Relaxed structures from a DFT study of Al on Si's site next to interstitial H in Si2N2O (Cmc21)

They can include metastable forms, forms that only their symmetry keeps from distorting, and reference structures, such as a clean host or a free molecule. Many lattices were held, and may come from another functional. Learned potentials proposed many of the starting structures, and made any amorphous part.

A supercell with the defect (1 Al, 1 H, 64 N, 32 O and 63 Si atoms, charge -1, net moment 1 μB), relaxed in HSE06:
161
Lattice="4.4423 8.2515 -9.7118 -4.4423 -8.2515 -9.7118 -13.327 -2.7505 0" pbc="T T T"
N -1.96 -0.666 -18.674
Si -11.759 -3.561 -17.002
Si -10.452 -0.813 -17.002
Si -7.308 -0.821 -17.002
Si -1.583 -0.81 -17.003
O -13.334 -3.878 -16.768
O -8.883 -1.145 -16.756
N -11.388 -2.048 -16.255
N -6.389 -2.069 -16.245
N -2.495 -2.06 -16.247
N -6.922 0.673 -16.228
N -1.96 0.693 -16.246
Si -10.469 -4.662 -14.575
Si -7.318 -4.66 -14.573
Si -11.763 -1.904 -14.581
Si -6.015 -1.915 -14.574
Si -2.866 -1.911 -14.575
Si -10.448 0.838 -14.57
Si -7.303 0.831 -14.569
Si -1.581 0.844 -14.579
O -8.891 -4.337 -14.35
O -4.441 -1.6 -14.335
O -8.877 1.151 -14.32
O -0.009 1.178 -14.346
N -10.825 -6.188 -13.856
N -11.399 -3.41 -13.845
N -6.393 -3.42 -13.816
N -2.483 -3.415 -13.818
N -10.837 -0.666 -13.818
N -6.929 -0.675 -13.809
N -1.953 -0.663 -13.821
N -6.393 2.083 -13.815
N -2.503 2.084 -13.82
Si -10.465 -6.301 -12.168
Si -11.74 -3.572 -12.157
Si -1.568 -0.81 -12.15
Si -7.314 -6.309 -12.145
Si -6.01 -3.571 -12.145
Si -2.857 -3.564 -12.146
Si -10.463 -0.823 -12.142
Si -7.308 -0.825 -12.14
Si -6.024 1.935 -12.146
Si -2.877 1.934 -12.149
Si -1.573 4.68 -12.147
Si 1.578 4.684 -12.147
O -8.883 -6.644 -11.966
O -13.327 -3.859 -11.922
O -4.431 -3.875 -11.917
O -8.883 -1.135 -11.911
O -4.45 1.625 -11.904
O 0.003 4.36 -11.916
N -10.813 -4.801 -11.489
N -15.277 -7.563 -11.387
N -11.37 -7.563 -11.396
N -6.91 -4.815 -11.383
N -11.388 -2.051 -11.391
N -6.375 -2.06 -11.386
N -2.472 -2.062 -11.388
N -10.823 0.697 -11.391
N -6.932 0.685 -11.388
N -1.973 0.686 -11.39
N -6.406 3.437 -11.385
N -2.494 3.437 -11.389
N 1.944 6.194 -11.389
Si -16.193 -10.164 -9.716
H -8.9 -7.54 -9.678
Si -14.894 -7.413 -9.717
Si -11.734 -7.415 -9.711
Si -6.018 -7.409 -9.716
Al -10.418 -4.617 -9.717
Si -7.269 -4.633 -9.699
Si -11.786 -1.898 -9.711
Si -5.972 -1.907 -9.719
Si -2.838 -1.899 -9.716
Si -10.45 0.836 -9.717
Si -7.302 0.828 -9.717
Si -1.577 0.854 -9.723
Si -6.024 3.586 -9.717
Si -2.882 3.58 -9.719
Si -1.587 6.319 -9.715
Si 1.574 6.332 -9.715
O -13.325 -7.118 -9.491
O -4.439 -7.109 -9.485
O -4.405 -1.533 -9.495
O -8.874 1.148 -9.478
O -0.028 1.27 -9.527
O -4.452 3.915 -9.49
O -0.006 6.584 -9.461
O -8.775 -4.247 -9.402
N -11.399 -8.955 -8.968
N -15.28 -8.918 -8.959
N -6.269 -3.423 -8.967
N -2.489 -3.414 -8.958
N -10.843 -0.654 -8.96
N -6.92 -0.679 -8.966
N -1.903 -0.664 -8.959
N -6.388 2.077 -8.962
N -2.532 2.07 -8.962
N -6.938 4.831 -8.961
N -1.958 4.811 -8.959
N 1.972 4.836 -8.957
N -10.844 -6.222 -8.931
N -6.89 -6.151 -8.946
N -11.48 -3.358 -8.93
Si -10.468 -6.317 -7.298
Si -7.316 -6.302 -7.292
Si -11.771 -3.55 -7.289
Si -5.98 -3.568 -7.285
Si -2.852 -3.561 -7.283
Si -10.462 -0.824 -7.293
Si -7.311 -0.828 -7.299
Si -1.563 -0.807 -7.277
Si -6.026 1.934 -7.287
Si -2.883 1.934 -7.285
Si -1.573 4.676 -7.291
Si 1.58 4.68 -7.292
O -8.884 -1.142 -7.062
O 0.004 4.36 -7.059
O -8.883 -6.609 -7.018
O -13.338 -3.872 -6.96
O -4.415 -3.892 -7
O -4.454 1.616 -7.034
N -15.251 -7.553 -6.534
N -10.852 -4.808 -6.531
N -6.918 -4.802 -6.532
N -6.38 -2.061 -6.536
N -11.375 -2.049 -6.509
N -2.498 -2.049 -6.534
N -10.828 0.69 -6.532
N -6.948 0.683 -6.548
N -1.957 0.699 -6.529
N -6.399 3.445 -6.541
N -2.496 3.44 -6.533
Si -10.465 -4.662 -4.871
Si -7.316 -4.659 -4.868
Si -11.753 -1.91 -4.851
Si -6.017 -1.916 -4.862
Si -2.869 -1.909 -4.861
Si -10.456 0.835 -4.861
Si -7.31 0.828 -4.873
Si -1.575 0.846 -4.858
O -8.889 -4.341 -4.627
O -4.443 -1.6 -4.616
O -8.883 1.147 -4.624
O -0.002 1.157 -4.608
N -11.376 -3.418 -4.097
N -6.393 -3.423 -4.105
N -2.484 -3.415 -4.106
N -10.838 -0.664 -4.095
N -6.94 -0.678 -4.111
N -1.955 -0.663 -4.103
N -2.486 2.092 -4.105
Si -11.757 -3.566 -2.431
Si -10.453 -0.817 -2.429
Si -7.305 -0.811 -2.432
Si -1.58 -0.81 -2.432
O -13.333 -3.88 -2.193
O -8.881 -1.14 -2.198
N -11.372 -2.062 -1.674
N -6.39 -2.067 -1.68
N -1.951 0.695 -1.676
